Relaxed structures from a DFT study of these cases:
- bis(ethylcyclopentadienyl)ruthenium adsorbed on a full inhibitor layer of bis(dimethylamino)dimethylsilane (bound by SiMe2(NMe2)2 → SiC6H17N2* + ½ H2; 2.0 per nm²) on bare Mo(110)
- the reaction Ru(EtCp)2 → C14H17Ru* + H* (by C-H scission; Ru(EtCp)2 = bis(ethylcyclopentadienyl)ruthenium) at a full inhibitor layer of bis(dimethylamino)dimethylsilane (bound by SiMe2(NMe2)2 → SiC6H17N2* + ½ H2; 2.0 per nm²) on bare Mo(110)
- the reaction Ru(EtCp)2 → Ru(EtCp)* + EtCp* (Ru(EtCp)2 = bis(ethylcyclopentadienyl)ruthenium) at a full inhibitor layer of bis(dimethylamino)dimethylsilane (bound by SiMe2(NMe2)2 → SiC6H17N2* + ½ H2; 2.0 per nm²) on bare Mo(110)
- the reaction [C6H17N2Si]* + Ru(EtCp)2 → EtCp* + [C6H17N2Si]Ru(EtCp)* (Ru(EtCp)2 = bis(ethylcyclopentadienyl)ruthenium) at a full inhibitor layer of bis(dimethylamino)dimethylsilane (bound by SiMe2(NMe2)2 → SiC6H17N2* + ½ H2; 2.0 per nm²) on bare Mo(110)
- bis(ethylcyclopentadienyl)ruthenium adsorbed on a full inhibitor layer of bis(dimethylamino)dimethylsilane (bound by SiMe2(NMe2)2 → SiC6H17N2* + ½ H2; 2.0 per nm²), less one molecule per cell, on bare Mo(110)
- the reaction Ru(EtCp)2 → C14H17Ru* + H* (by C-H scission; Ru(EtCp)2 = bis(ethylcyclopentadienyl)ruthenium) at a full inhibitor layer of bis(dimethylamino)dimethylsilane (bound by SiMe2(NMe2)2 → SiC6H17N2* + ½ H2; 2.0 per nm²), less one molecule per cell, on bare Mo(110)

They can include metastable forms and reference structures, such as a clean host or a free molecule. Learned potentials proposed many of the starting structures, and made any amorphous part.

A slab (C32H69Mo88N6RuSi3), relaxed in r2SCAN+rVV10 with the first 44 atoms held:
199
Lattice="12.9631 0 0 -6.1003 11.8623 0 0 0 30" pbc="T T F"
Mo 6.482 0 6
Mo 9.15 0.539 6
Mo 11.819 1.078 6
Mo 1.525 1.618 6
Mo 4.194 2.157 6
Mo 6.863 2.696 6
Mo 9.532 3.235 6
Mo -0.762 3.774 6
Mo 1.906 4.314 6
Mo 4.575 4.853 6
Mo 7.244 5.392 6
Mo -3.05 5.931 6
Mo -0.381 6.47 6
Mo 2.288 7.01 6
Mo 4.957 7.549 6
Mo 7.625 8.088 6
Mo -2.669 8.627 6
Mo 0 9.166 6
Mo 2.669 9.706 6
Mo 5.338 10.245 6
Mo -4.957 10.784 6
Mo -2.288 11.323 6
Mo 0 0 8.223
Mo 2.669 0.539 8.223
Mo 5.338 1.078 8.223
Mo 8.007 1.618 8.223
Mo 10.676 2.157 8.223
Mo 0.381 2.696 8.223
Mo 3.05 3.235 8.223
Mo 5.719 3.774 8.223
Mo 8.388 4.314 8.223
Mo -1.906 4.853 8.223
Mo 0.763 5.392 8.223
Mo 3.431 5.931 8.223
Mo 6.1 6.47 8.223
Mo 8.769 7.01 8.223
Mo -1.525 7.549 8.223
Mo 1.144 8.088 8.223
Mo 3.813 8.627 8.223
Mo 6.482 9.166 8.223
Mo -3.813 9.706 8.223
Mo -1.144 10.245 8.223
Mo 1.525 10.784 8.223
Mo 4.194 11.323 8.223
Mo 9.136 0.543 10.436
Mo 6.846 2.713 10.437
Mo -0.768 3.79 10.409
Mo 4.572 4.864 10.447
Mo 7.24 5.396 10.444
Mo -0.368 6.461 10.45
Mo 2.297 7.016 10.447
Mo 7.645 8.083 10.426
Mo -2.289 11.296 10.448
Mo 6.497 0.027 10.461
Mo 11.801 1.07 10.472
Mo 1.503 1.602 10.451
Mo 4.16 2.141 10.453
Mo 9.506 3.21 10.468
Mo 1.924 4.334 10.477
Mo -3.024 5.938 10.46
Mo 4.949 7.541 10.493
Mo -2.663 8.621 10.462
Mo -0.01 9.141 10.465
Mo 2.689 9.725 10.478
Mo 5.369 10.26 10.501
Mo -4.957 10.784 10.506
Mo 10.658 2.162 12.547
Mo 0.357 2.673 12.55
Mo 5.717 3.745 12.525
Mo -1.913 4.822 12.516
Mo 8.736 6.972 12.546
Mo 5.319 1.048 12.55
Mo 3.054 3.245 12.572
Mo 8.398 4.354 12.57
Mo 0.775 5.418 12.556
Mo 6.096 6.442 12.564
Mo 1.182 8.114 12.564
Mo 3.773 8.614 12.633
Mo -3.776 9.615 12.619
Mo -1.095 10.251 12.594
Mo 1.48 10.779 12.601
Mo 2.708 0.515 12.699
Mo 6.537 9.122 12.695
Mo 4.185 11.39 12.726
Mo 7.963 1.632 12.811
Mo -1.483 7.53 12.801
Mo -0.019 0.039 12.902
Mo 3.432 5.852 12.879
C 2.052 2.084 14.354
C -2.096 9.178 14.402
C 2.435 11.853 14.4
Ru 5.331 9.912 14.511
C 0.574 1.788 14.566
H -3.186 9.368 14.624
H -1.598 10.173 14.638
H 1.839 10.908 14.632
H 2.433 3.078 14.674
H 5.796 3.859 14.705
H 0.295 5.01 14.688
H 3.493 11.522 14.672
H 7.936 4.648 14.787
C 2.774 0.93 14.933
H 5.41 2.111 14.93
H -1.923 4.581 14.884
H 0.972 6.669 14.936
H -0.093 2.551 14.982
N 7.469 2.598 15.03
N -1.142 6.53 15.021
H 4.464 5.413 15.068
C 0.507 0.464 15.175
C 6.063 2.925 15.25
H 9.319 3.567 15.184
C 3.367 5.475 15.164
C 0.192 5.974 15.241
H 3.114 6.547 15.203
H 9.844 5.839 15.279
H 5.271 7.21 15.332
H 3.77 1.009 15.351
H 10.807 1.438 15.444
C 8.273 3.767 15.382
H 2.877 8.499 15.355
C 1.826 0.024 15.461
C -2.099 5.514 15.457
H 0.792 9.194 15.558
H 12.636 0.144 15.777
Si 8.021 1.082 15.798
Si -1.398 8.135 15.777
C 5.056 8.151 15.805
C 3.8 8.837 15.805
H 8.744 7.772 16.045
H -0.225 11.773 16.094
H 5.829 3.161 16.294
H 0.357 5.719 16.293
H -3.107 10.288 16.305
H 8.147 4.066 16.431
C 0.227 8.776 16.398
C 10.631 1.788 16.467
H 10.807 2.874 16.494
H -1.964 5.261 16.522
C -3.969 10.907 16.541
H 0.986 3.5 16.629
H 5.889 5.723 16.642
C 5.947 8.895 16.613
C 3.932 9.96 16.664
H -4.822 10.242 16.669
C 6.587 0.391 16.773
H 6.955 8.604 16.834
N 9.292 1.449 16.902
H 2.407 2.501 16.868
Si 3.034 4.909 16.922
H 0.843 8.011 16.88
H 3.159 10.669 16.916
H 11.381 1.331 17.119
C -3.827 7.598 17.053
N -2.431 7.952 17.146
H 0.048 9.583 17.109
C 1.92 3.422 17.187
C 5.243 9.994 17.176
H 6.049 1.151 17.344
H 8.951 6.542 17.312
H 0.847 11.496 17.472
C 5.757 5.272 17.625
N 4.559 4.459 17.68
H 3.371 0.349 17.764
H 6.638 4.645 17.827
H 8.559 8.202 17.762
N 2.259 6.163 17.896
H 3.973 7.39 17.863
C -3.648 11.628 17.859
H 6.525 11.58 17.855
H 1.655 0.449 18.157
C 9.019 1.945 18.237
H 1.658 3.312 18.241
C 5.753 10.906 18.243
H 9.117 3.042 18.297
H 0.399 5.245 18.323
H 5.769 6.083 18.37
C 3.126 7.158 18.507
C -1.955 7.851 18.51
H 8.013 1.678 18.56
H -0.927 8.194 18.594
H 4.929 11.54 18.579
H 2.581 8.096 18.676
H -3.501 10.898 18.659
C 1.169 5.854 18.801
C 4.518 3.728 18.935
H -2 6.817 18.887
H 9.728 1.521 18.959
H 3.679 3.035 18.963
H 5.439 3.139 19.055
H 0.694 6.784 19.133
H 7.189 9.536 19.13
H -2.576 8.466 19.175
C 6.332 10.14 19.434
H 3.516 6.821 19.482
H 1.496 5.322 19.711
H 4.448 4.389 19.814
H 5.586 9.466 19.86
H 6.668 10.825 20.215

A slab (C18H51Mo88N6Si3), relaxed in r2SCAN+rVV10 with the first 44 atoms held:
166
Lattice="12.9631 0 0 -6.1003 11.8623 0 0 0 27.5" pbc="T T F"
Mo 6.482 0 6
Mo 9.15 0.539 6
Mo 11.819 1.078 6
Mo 1.525 1.618 6
Mo 4.194 2.157 6
Mo 6.863 2.696 6
Mo 9.532 3.235 6
Mo -0.762 3.774 6
Mo 1.906 4.314 6
Mo 4.575 4.853 6
Mo 7.244 5.392 6
Mo -3.05 5.931 6
Mo -0.381 6.47 6
Mo 2.288 7.01 6
Mo 4.957 7.549 6
Mo 7.625 8.088 6
Mo -2.669 8.627 6
Mo 0 9.166 6
Mo 2.669 9.706 6
Mo 5.338 10.245 6
Mo -4.957 10.784 6
Mo -2.288 11.323 6
Mo 0 0 8.223
Mo 2.669 0.539 8.223
Mo 5.338 1.078 8.223
Mo 8.007 1.618 8.223
Mo 10.676 2.157 8.223
Mo 0.381 2.696 8.223
Mo 3.05 3.235 8.223
Mo 5.719 3.774 8.223
Mo 8.388 4.314 8.223
Mo -1.906 4.853 8.223
Mo 0.763 5.392 8.223
Mo 3.431 5.931 8.223
Mo 6.1 6.47 8.223
Mo 8.769 7.01 8.223
Mo -1.525 7.549 8.223
Mo 1.144 8.088 8.223
Mo 3.813 8.627 8.223
Mo 6.482 9.166 8.223
Mo -3.813 9.706 8.223
Mo -1.144 10.245 8.223
Mo 1.525 10.784 8.223
Mo 4.194 11.323 8.223
Mo 4.193 2.151 10.442
Mo 7.26 5.384 10.432
Mo 2.666 9.723 10.449
Mo 5.354 10.234 10.443
Mo -4.964 10.792 10.445
Mo 6.513 0.033 10.469
Mo 9.155 0.535 10.458
Mo 11.818 1.078 10.465
Mo 1.52 1.617 10.455
Mo 6.862 2.698 10.466
Mo 9.512 3.21 10.479
Mo -0.776 3.776 10.45
Mo 1.908 4.318 10.462
Mo 4.582 4.859 10.471
Mo -3.034 5.948 10.476
Mo -0.381 6.47 10.46
Mo 2.286 7.014 10.468
Mo 4.948 7.543 10.463
Mo 7.629 8.085 10.473
Mo -2.664 8.623 10.474
Mo -0.017 9.14 10.47
Mo -2.282 11.32 10.451
Mo 5.705 3.766 12.549
Mo -0.002 0.02 12.609
Mo 2.657 0.563 12.574
Mo 5.285 1.054 12.588
Mo 10.703 2.175 12.595
Mo 0.384 2.703 12.59
Mo 3.034 3.245 12.578
Mo 8.379 4.314 12.566
Mo -1.895 4.832 12.558
Mo 0.772 5.415 12.575
Mo 6.064 6.502 12.61
Mo 8.706 6.992 12.603
Mo 1.12 8.068 12.605
Mo 3.851 8.585 12.579
Mo 6.533 9.234 12.589
Mo -3.81 9.701 12.631
Mo -1.11 10.296 12.588
Mo 1.514 10.735 12.592
Mo 4.225 11.35 12.617
Mo 3.43 5.914 12.696
Mo 8.009 1.598 12.842
Mo -1.562 7.571 12.824
C 4.468 7.001 14.409
C -2.091 9.481 14.435
C 2.65 11.615 14.386
H 5.61 6.965 14.539
H 4.238 8.113 14.531
H 2.054 10.67 14.606
H 3.703 11.256 14.623
H 8.977 5.988 14.723
H -3.169 9.747 14.663
H -1.564 10.455 14.667
H 5.663 3.304 14.905
H 5.525 1.518 15.032
H 7.711 4.366 14.96
H -1.886 4.691 15.029
N 7.513 2.284 15.146
N -2.071 6.802 15.105
H 8.97 7.72 15.165
H 0.907 8.717 15.171
H 11.122 0.979 15.331
C 6.072 2.401 15.39
H 9.214 3.502 15.442
H -0.4 5.555 15.444
C 9.448 6.756 15.369
H 1.792 5.472 15.505
C 8.135 3.545 15.569
C -1.479 5.554 15.587
Si 8.28 0.808 15.828
H 2.937 4.191 15.805
Si -1.469 8.36 15.763
C 0.367 8.303 16.032
H 4.754 9.207 16.011
Si 3.975 6.403 16.127
C 2.589 5.157 16.183
H 0.755 7.298 16.194
H 0.119 11.375 16.25
C 10.988 1.382 16.338
H 11.28 2.443 16.302
H 9.238 6.483 16.411
H 6.691 7.179 16.366
H 5.853 2.519 16.46
H 7.894 3.782 16.615
H -3.871 9.761 16.573
H -1.715 5.385 16.65
N 9.629 1.206 16.809
N 5.363 5.614 16.861
H 0.64 8.907 16.898
C 4.189 9.104 16.939
C 0.894 11.814 16.883
H 11.696 0.868 17.002
N 3.52 7.82 17.036
H 3.463 9.928 16.973
H 2.165 4.998 17.177
C 6.461 6.504 17.195
N -2.184 8.722 17.292
H 7.366 5.923 17.412
H 1.373 11.003 17.437
C -3.485 9.326 17.495
H 6.498 0.604 17.604
H 4.341 3.979 17.71
H 4.895 9.262 17.77
H -4.225 8.599 17.862
C 5.127 4.691 17.958
C 9.449 1.736 18.146
H 6.25 7.122 18.085
H 9.679 2.812 18.192
H 6.041 4.121 18.173
H -3.42 10.133 18.237
C 2.889 7.68 18.332
H 2.349 6.737 18.411
H -0.676 7.711 18.36
H 8.423 1.597 18.491
C -1.633 8.206 18.531
H 2.166 8.491 18.502
H 10.114 1.228 18.855
H 4.845 5.201 18.896
H -2.308 7.476 19.002
H 3.618 7.725 19.158
H -1.468 9.017 19.255

A slab (C26H52Mo88N4RuSi2), relaxed in r2SCAN+rVV10 with the first 44 atoms held:
173
Lattice="12.9631 0 0 -6.1003 11.8623 0 0 0 27.5" pbc="T T F"
Mo 6.482 0 6
Mo 9.15 0.539 6
Mo 11.819 1.078 6
Mo 1.525 1.618 6
Mo 4.194 2.157 6
Mo 6.863 2.696 6
Mo 9.532 3.235 6
Mo -0.762 3.774 6
Mo 1.906 4.314 6
Mo 4.575 4.853 6
Mo 7.244 5.392 6
Mo -3.05 5.931 6
Mo -0.381 6.47 6
Mo 2.288 7.01 6
Mo 4.957 7.549 6
Mo 7.625 8.088 6
Mo -2.669 8.627 6
Mo 0 9.166 6
Mo 2.669 9.706 6
Mo 5.338 10.245 6
Mo -4.957 10.784 6
Mo -2.288 11.323 6
Mo 0 0 8.223
Mo 2.669 0.539 8.223
Mo 5.338 1.078 8.223
Mo 8.007 1.618 8.223
Mo 10.676 2.157 8.223
Mo 0.381 2.696 8.223
Mo 3.05 3.235 8.223
Mo 5.719 3.774 8.223
Mo 8.388 4.314 8.223
Mo -1.906 4.853 8.223
Mo 0.763 5.392 8.223
Mo 3.431 5.931 8.223
Mo 6.1 6.47 8.223
Mo 8.769 7.01 8.223
Mo -1.525 7.549 8.223
Mo 1.144 8.088 8.223
Mo 3.813 8.627 8.223
Mo 6.482 9.166 8.223
Mo -3.813 9.706 8.223
Mo -1.144 10.245 8.223
Mo 1.525 10.784 8.223
Mo 4.194 11.323 8.223
Mo 6.487 0.011 10.449
Mo 4.23 2.156 10.42
Mo 6.873 2.688 10.442
Mo -0.398 6.468 10.416
Mo 2.269 7.012 10.449
Mo 2.673 9.699 10.449
Mo -4.978 10.794 10.435
Mo 9.147 0.536 10.475
Mo 11.827 1.085 10.456
Mo 1.55 1.627 10.468
Mo 9.517 3.221 10.475
Mo -0.77 3.776 10.454
Mo 1.904 4.318 10.491
Mo 4.571 4.855 10.48
Mo 7.249 5.389 10.488
Mo -3.045 5.942 10.458
Mo 4.943 7.531 10.464
Mo 7.624 8.091 10.472
Mo -2.693 8.626 10.477
Mo -0.012 9.161 10.461
Mo 5.337 10.237 10.458
Mo -2.291 11.313 10.465
Mo 2.702 0.534 12.546
Mo 8.407 4.345 12.547
Mo 5.379 1.089 12.561
Mo 10.693 2.138 12.603
Mo 3.097 3.175 12.646
Mo -1.925 4.863 12.578
Mo 0.772 5.369 12.609
Mo 6.054 6.535 12.61
Mo -1.509 7.504 12.615
Mo 1.101 8.043 12.554
Mo 3.765 8.643 12.595
Mo 6.493 9.191 12.578
Mo -3.772 9.688 12.634
Mo -1.155 10.295 12.641
Mo 1.529 10.76 12.6
Mo 4.209 11.33 12.612
Mo 6.866 11.832 12.56
Mo 8.035 1.582 12.742
Mo 0.372 2.658 12.725
Mo 5.714 3.738 12.686
Mo 3.433 5.957 12.738
Mo 8.709 7.034 12.754
Ru 1.971 4.117 14.446
H 2.046 9.987 14.365
C 3.122 10.42 14.382
H 0.047 1.876 14.567
C 4.956 5.648 14.576
C -2.669 9.994 14.617
H 10.842 1.478 14.722
H -1.587 10.3 14.731
H 6.576 4.099 14.841
H 5.608 6.527 14.777
H 3.665 9.533 14.789
H 10.047 3.105 14.906
C 5.515 4.33 14.922
H -2.21 5.443 14.9
N -1.391 7.399 14.971
H 0.703 7.454 14.958
H 6.644 8.215 15.142
H -3.179 10.804 15.149
N 8.765 1.445 15.183
C 0.76 2.464 15.248
H -0.446 5.538 15.163
N 8.657 7.541 15.18
H 2.816 7.701 15.204
H 7.827 9.518 15.214
H 2.495 1.027 15.325
C 10.09 2.075 15.288
C 3.616 5.692 15.258
H -0.058 9.033 15.279
C -1.408 5.998 15.412
C -0.124 7.965 15.476
Si -2.766 8.394 15.519
H 5.578 10.897 15.486
H 8.98 5.478 15.59
C 7.603 8.513 15.581
C 4.625 3.639 15.743
H 7.953 3.276 15.805
H 7.338 6.041 15.85
Si 2.854 11.59 15.796
C 1.818 1.672 15.872
H 6.832 1.907 15.905
C 3.092 6.94 15.938
C 3.489 4.44 15.993
C 8.388 6.31 15.962
H 0.42 11.288 15.974
C 7.863 2.218 16.058
H 4.78 2.65 16.151
H 10.477 2.097 16.314
H -0.765 3.759 16.273
C 0.13 3.165 16.354
H 4.96 7.93 16.442
H -1.562 5.907 16.498
H 2.169 6.662 16.455
C 5.524 11.229 16.528
H 12.248 0.268 16.627
H -0.004 7.776 16.551
H 7.494 8.542 16.674
C 1.255 11.183 16.674
H 4.271 0.538 16.838
H 2.842 4.314 16.858
C 4.076 7.534 16.945
N 4.147 11.47 16.923
H 8.588 6.462 17.031
H 1.294 10.141 17.006
H 8.128 2.111 17.121
C 1.849 1.927 17.232
H 5.967 10.45 17.163
C -2.605 8.532 17.387
C 0.792 2.841 17.524
H 3.62 8.363 17.493
H -3.04 11.296 17.468
H 1.039 11.804 17.544
H -1.763 9.18 17.638
C 3.7 0.276 17.733
H 4.407 6.779 17.663
H -3.493 8.979 17.839
H -2.438 7.568 17.875
C 2.86 1.444 18.227
C 10.16 0.067 18.295
H 10.707 1.011 18.448
H 3.523 2.273 18.511
H 0.571 3.237 18.508
H -1.693 11.803 18.495
H 9.123 0.219 18.594
H 4.5 11.188 18.975
H 2.344 1.158 19.151

A slab (C26H52Mo88N4RuSi2), relaxed in r2SCAN+rVV10 with the first 44 atoms held:
173
Lattice="12.9631 0 0 -6.1003 11.8623 0 0 0 27.5" pbc="T T F"
Mo 6.482 0 6
Mo 9.15 0.539 6
Mo 11.819 1.078 6
Mo 1.525 1.618 6
Mo 4.194 2.157 6
Mo 6.863 2.696 6
Mo 9.532 3.235 6
Mo -0.762 3.774 6
Mo 1.906 4.314 6
Mo 4.575 4.853 6
Mo 7.244 5.392 6
Mo -3.05 5.931 6
Mo -0.381 6.47 6
Mo 2.288 7.01 6
Mo 4.957 7.549 6
Mo 7.625 8.088 6
Mo -2.669 8.627 6
Mo 0 9.166 6
Mo 2.669 9.706 6
Mo 5.338 10.245 6
Mo -4.957 10.784 6
Mo -2.288 11.323 6
Mo 0 0 8.223
Mo 2.669 0.539 8.223
Mo 5.338 1.078 8.223
Mo 8.007 1.618 8.223
Mo 10.676 2.157 8.223
Mo 0.381 2.696 8.223
Mo 3.05 3.235 8.223
Mo 5.719 3.774 8.223
Mo 8.388 4.314 8.223
Mo -1.906 4.853 8.223
Mo 0.763 5.392 8.223
Mo 3.431 5.931 8.223
Mo 6.1 6.47 8.223
Mo 8.769 7.01 8.223
Mo -1.525 7.549 8.223
Mo 1.144 8.088 8.223
Mo 3.813 8.627 8.223
Mo 6.482 9.166 8.223
Mo -3.813 9.706 8.223
Mo -1.144 10.245 8.223
Mo 1.525 10.784 8.223
Mo 4.194 11.323 8.223
Mo 6.485 0.017 10.442
Mo 11.82 1.072 10.439
Mo 4.234 2.174 10.445
Mo 6.88 2.693 10.426
Mo -0.389 6.463 10.433
Mo 7.63 8.098 10.446
Mo -0.009 9.155 10.446
Mo 5.337 10.235 10.443
Mo -4.968 10.787 10.432
Mo 9.148 0.527 10.457
Mo 1.563 1.632 10.474
Mo 9.515 3.224 10.465
Mo -0.759 3.781 10.454
Mo 1.908 4.311 10.521
Mo 4.57 4.849 10.477
Mo 7.254 5.393 10.478
Mo -3.036 5.945 10.471
Mo 2.257 6.99 10.468
Mo 4.917 7.533 10.474
Mo -2.682 8.617 10.475
Mo 2.671 9.702 10.456
Mo -2.29 11.321 10.452
Mo 10.639 2.122 12.539
Mo 6.857 11.822 12.522
Mo 2.708 0.526 12.554
Mo 5.366 1.117 12.551
Mo 8.396 4.324 12.56
Mo -1.909 4.846 12.576
Mo 6.157 6.55 12.561
Mo 1.103 8.026 12.556
Mo 3.776 8.635 12.589
Mo 6.481 9.189 12.57
Mo -3.782 9.688 12.612
Mo -1.151 10.296 12.594
Mo 1.526 10.75 12.562
Mo 8.015 1.63 12.711
Mo 0.345 2.645 12.685
Mo 3.094 3.149 12.733
Mo 5.671 3.809 12.705
Mo 0.765 5.338 12.664
Mo -1.494 7.508 12.657
Mo 4.16 11.359 12.655
Mo 3.38 5.998 12.824
Mo 8.751 7.068 12.773
H -0.445 1.703 14.358
C 5.088 5.651 14.395
H 1.855 10.404 14.499
C 2.984 10.628 14.461
H 6.035 6.24 14.559
C -2.696 10.165 14.559
H -1.603 10.458 14.638
Ru 1.84 3.709 14.76
C 5.151 4.214 14.814
H 3.367 9.694 14.898
C 3.883 6.312 14.967
H 5.982 1.924 15.101
C 0.222 2.301 15.061
H -1.997 5.68 15.095
N -1.288 7.661 15.056
H 0.816 7.794 15.078
H -3.17 10.999 15.095
N 8.037 1.423 15.221
H 7.974 3.532 15.195
N 8.74 7.631 15.212
H 6.69 8.154 15.202
H 7.777 9.542 15.185
H 5.571 10.918 15.213
H 4.652 8.287 15.261
H -0.009 9.358 15.26
H 6.302 0.206 15.351
H 6.005 3.952 15.445
H -0.268 5.869 15.392
H 1.893 0.869 15.495
C 3.859 3.984 15.51
C -0.048 8.306 15.539
Si -2.737 8.594 15.518
C 6.626 1.211 15.627
H 9.554 2.845 15.588
H -1.21 3.899 15.622
C 3.119 5.231 15.61
H 9.184 5.593 15.633
C -1.25 6.297 15.599
C 7.629 8.542 15.605
C 8.481 2.73 15.743
Si 9.049 0.035 15.801
C 1.346 1.755 15.778
C 4.049 7.553 15.812
C -0.301 3.376 15.858
H 7.517 6.06 15.891
C 8.55 6.392 16.003
H 3.068 8.012 15.979
C 5.557 11.337 16.225
N 10.631 0.504 16.346
H 3.891 3.256 16.31
H 6.542 11.775 16.416
H 2.517 5.5 16.475
H 0.051 8.202 16.629
H 6.495 1.351 16.71
H -1.425 6.278 16.688
H 7.541 8.611 16.697
H 3.931 1.112 16.837
H 8.24 2.837 16.812
H 5.414 10.512 16.948
C 1.517 2.516 16.963
C 0.502 3.512 16.993
H 5.665 6.771 17.045
H 8.74 6.561 17.073
H 1.129 10.697 17.087
C 4.703 7.275 17.169
C 2.089 11.164 17.315
C -2.638 8.892 17.375
C 10.738 1.149 17.649
H -1.793 9.552 17.591
H 11.716 1.629 17.743
H 4.877 8.202 17.722
H -3.534 9.402 17.736
H 2.745 10.384 17.719
H 2.788 0.145 17.764
C 3.401 1.049 17.792
H 9.977 1.919 17.774
H 0.397 4.268 17.761
H 4.073 6.629 17.784
C 2.537 2.282 18.03
H -2.511 7.986 17.972
H 8.021 0.028 18.115
H 3.173 3.172 18.14
H 10.632 0.43 18.478
H 4.143 0.929 18.583
H 2.014 2.186 18.988

A slab (C12H34Mo88N4Si2), relaxed in r2SCAN+rVV10 with the first 44 atoms held:
140
Lattice="12.9631 0 0 -6.1003 11.8623 0 0 0 25" pbc="T T F"
Mo 6.482 0 6
Mo 9.15 0.539 6
Mo 11.819 1.078 6
Mo 1.525 1.618 6
Mo 4.194 2.157 6
Mo 6.863 2.696 6
Mo 9.532 3.235 6
Mo -0.762 3.774 6
Mo 1.906 4.314 6
Mo 4.575 4.853 6
Mo 7.244 5.392 6
Mo -3.05 5.931 6
Mo -0.381 6.47 6
Mo 2.288 7.01 6
Mo 4.957 7.549 6
Mo 7.625 8.088 6
Mo -2.669 8.627 6
Mo 0 9.166 6
Mo 2.669 9.706 6
Mo 5.338 10.245 6
Mo -4.957 10.784 6
Mo -2.288 11.323 6
Mo 0 0 8.223
Mo 2.669 0.539 8.223
Mo 5.338 1.078 8.223
Mo 8.007 1.618 8.223
Mo 10.676 2.157 8.223
Mo 0.381 2.696 8.223
Mo 3.05 3.235 8.223
Mo 5.719 3.774 8.223
Mo 8.388 4.314 8.223
Mo -1.906 4.853 8.223
Mo 0.763 5.392 8.223
Mo 3.431 5.931 8.223
Mo 6.1 6.47 8.223
Mo 8.769 7.01 8.223
Mo -1.525 7.549 8.223
Mo 1.144 8.088 8.223
Mo 3.813 8.627 8.223
Mo 6.482 9.166 8.223
Mo -3.813 9.706 8.223
Mo -1.144 10.245 8.223
Mo 1.525 10.784 8.223
Mo 4.194 11.323 8.223
Mo 4.199 2.157 10.45
Mo 6.866 2.701 10.444
Mo -0.384 6.464 10.444
Mo 2.283 7.009 10.449
Mo 5.355 10.235 10.441
Mo -4.974 10.794 10.441
Mo 6.484 0.006 10.459
Mo 9.161 0.548 10.477
Mo 11.811 1.074 10.472
Mo 1.534 1.617 10.461
Mo 9.521 3.228 10.472
Mo -0.782 3.758 10.467
Mo 1.904 4.314 10.46
Mo 4.578 4.852 10.46
Mo 7.265 5.409 10.467
Mo -3.039 5.938 10.472
Mo 4.947 7.55 10.46
Mo 7.634 8.093 10.472
Mo -2.679 8.619 10.478
Mo -0.003 9.16 10.458
Mo 2.666 9.716 10.459
Mo -2.284 11.313 10.459
Mo 2.673 0.575 12.572
Mo 5.323 1.108 12.579
Mo 7.969 1.657 12.648
Mo 0.398 2.704 12.58
Mo 3.052 3.237 12.615
Mo 5.681 3.808 12.562
Mo 8.402 4.349 12.589
Mo -1.92 4.818 12.589
Mo 0.8 5.359 12.563
Mo 3.429 5.931 12.615
Mo 6.084 6.465 12.58
Mo -1.489 7.508 12.648
Mo 1.158 8.059 12.579
Mo 3.807 8.592 12.571
Mo 6.484 9.17 12.57
Mo -3.762 9.711 12.617
Mo -1.154 10.303 12.627
Mo 1.535 10.725 12.626
Mo 4.142 11.317 12.616
Mo 6.859 11.86 12.573
Mo 10.716 2.119 12.743
Mo 8.727 7.048 12.745
C -2.684 10.046 14.605
C 3.067 10.98 14.605
H -1.588 10.308 14.703
H 1.971 10.718 14.704
N 7.863 1.707 15.042
H 8.654 3.663 14.956
H -2.176 5.501 14.958
N -1.382 7.455 15.043
H 7.665 9.494 14.975
H 5.681 11.535 14.962
H -0.082 1.07 15.093
N 10.827 1.582 15.147
H 0.725 7.534 15.148
H 6.565 8.099 15.112
H 3.542 10.146 15.139
H -3.157 10.881 15.139
H 5.757 1.625 15.151
N 8.619 7.585 15.153
H 6.912 3.566 15.278
H -0.433 5.595 15.275
H 6.547 0.056 15.375
H -0.063 9.105 15.375
C 11.936 0.641 15.457
Si 9.288 0.718 15.507
C 7.88 3.107 15.499
C -1.399 6.056 15.499
Si -2.804 8.447 15.51
C 7.512 8.526 15.47
C 6.623 1.118 15.605
C -0.139 8.043 15.603
H -0.871 3.175 15.659
H 7.352 5.994 15.666
H 10.377 3.56 15.772
H 9.065 5.603 15.771
C 11.113 2.787 15.955
C 8.333 6.378 15.959
H 12.029 0.478 16.541
H 8.069 3.188 16.582
H -1.585 5.974 16.582
H 7.428 8.689 16.555
H 6.573 1.271 16.691
H -0.088 7.888 16.689
H 11.135 2.549 17.028
H 8.316 6.613 17.033
C 9.218 0.517 17.377
C -2.728 8.654 17.379
H -1.88 9.287 17.646
H 2.274 11.742 17.65
H 10.119 0.025 17.751
H -3.625 9.153 17.753
H 9.109 1.46 17.919
H -2.624 7.712 17.925
